Relaxed surfaces of P7Li15O13Mn4 (P2)

Miller indices refer to the conventional cell with roughly a = 4.2 Å, b = 4.2 Å, c = 26.9 Å, beta = 86.8°. A slab's termination, or an adsorbate's site, needn't be the most stable one. Unless it was free, the lattice is the bulk crystal's, which may come from another functional.

A (001) slab (15 Li, 4 Mn, 13 O and 7 P atoms), relaxed in r2SCAN with the first 28 atoms held:
39
Lattice="4.181 0 0 0 4.1934 0 0 0 39.6543" pbc="T T F"
P 2.102 1.245 11.076
Mn 0.014 1.259 12.42
Mn 2.113 3.346 12.415
P 0.02 3.353 13.752
Li 0.019 1.256 15.395
Li 2.11 3.352 15.396
O 1.236 0.38 16.644
O 2.982 2.13 16.644
Li 0.019 3.352 17.542
P 2.109 1.255 17.568
O 2.991 0.372 18.478
O 1.228 2.138 18.478
Li 0.019 1.255 19.682
Li 2.109 3.352 19.679
O 0.899 0.04 20.883
O 3.32 2.47 20.883
Li 2.109 1.255 21.795
P 0.019 3.352 21.795
O 3.32 0.04 22.708
O 0.899 2.47 22.707
Li 0.019 1.255 23.909
Li 2.109 3.351 23.911
O 1.228 0.371 25.113
O 2.991 2.137 25.113
P 2.109 1.254 26.022
Li 0.019 3.351 26.049
O 2.982 0.379 26.947
O 1.236 2.129 26.947
Li 3.768 2.917 7.085
Li 1.426 0.57 7.292
O 0.424 3.759 8.351
Li 4.108 0.869 9.529
Li 1.731 3.255 9.523
Li 0.019 1.254 28.199
Li 2.11 3.351 28.198
P 0.02 3.349 29.847
Mn 0.021 1.252 31.121
Mn 2.111 3.349 31.129
P 2.111 1.252 32.168

A (001) slab (30 Li, 8 Mn, 26 O and 14 P atoms), relaxed in r2SCAN with the first 56 atoms held:
78
Lattice="4.1934 0 0 0 8.362 0 0 0 41.2012" pbc="T T F"
P 3.353 4.161 12.558
P 3.353 8.342 12.558
Li 3.352 2.071 14.201
Li 1.256 4.162 14.2
Li 3.352 6.252 14.201
Li 1.256 8.343 14.2
O 2.13 1.199 15.449
O 0.38 2.945 15.449
O 2.13 5.38 15.449
O 0.38 7.126 15.449
Li 3.352 4.162 16.347
Li 3.352 8.343 16.347
P 1.255 2.072 16.374
P 1.255 6.253 16.374
O 0.372 1.19 17.283
O 2.138 2.953 17.283
O 0.372 5.371 17.283
O 2.138 7.134 17.283
Li 3.352 2.072 18.485
Li 1.255 4.162 18.487
Li 3.352 6.253 18.485
Li 1.255 8.343 18.487
O 2.47 0.861 19.688
O 0.04 3.282 19.688
O 2.47 5.042 19.688
O 0.04 7.463 19.688
Li 1.255 2.072 20.601
P 3.352 4.162 20.601
Li 1.255 6.253 20.601
P 3.352 8.343 20.601
O 0.04 0.861 21.513
O 2.47 3.282 21.513
O 0.04 5.042 21.513
O 2.47 7.463 21.513
Li 3.351 2.072 22.716
Li 1.255 4.162 22.714
Li 3.351 6.253 22.716
Li 1.255 8.343 22.714
O 2.137 1.19 23.918
O 0.371 2.953 23.918
O 2.137 5.371 23.918
O 0.371 7.134 23.918
P 1.254 2.072 24.828
P 1.254 6.253 24.828
Li 3.351 4.162 24.854
Li 3.351 8.343 24.854
O 0.379 1.199 25.752
O 2.129 2.945 25.752
O 0.379 5.38 25.752
O 2.129 7.126 25.752
Li 3.351 2.071 27
Li 1.254 4.162 27.001
Li 3.351 6.252 27
Li 1.254 8.343 27.001
P 3.35 4.161 28.644
P 3.35 8.342 28.644
Li 1.251 8.346 7.235
O 3.359 8.342 7.399
Li 3.354 1.323 8.495
Li 3.354 6.997 8.492
Li 1.251 4.158 8.588
P 1.256 2.126 9.885
P 1.256 6.195 9.884
Mn 1.256 8.34 11.147
Mn 3.353 2.095 11.231
Mn 3.353 6.226 11.229
Mn 1.256 4.163 11.288
Mn 1.253 8.343 29.913
Mn 3.351 2.045 29.972
Mn 3.35 6.276 29.97
Mn 1.254 4.159 30.054
P 1.254 2.014 31.317
P 1.254 6.307 31.316
Li 1.26 8.338 32.613
Li 3.349 2.816 32.709
Li 3.349 5.503 32.707
O 3.344 4.161 33.803
Li 1.258 4.165 33.966
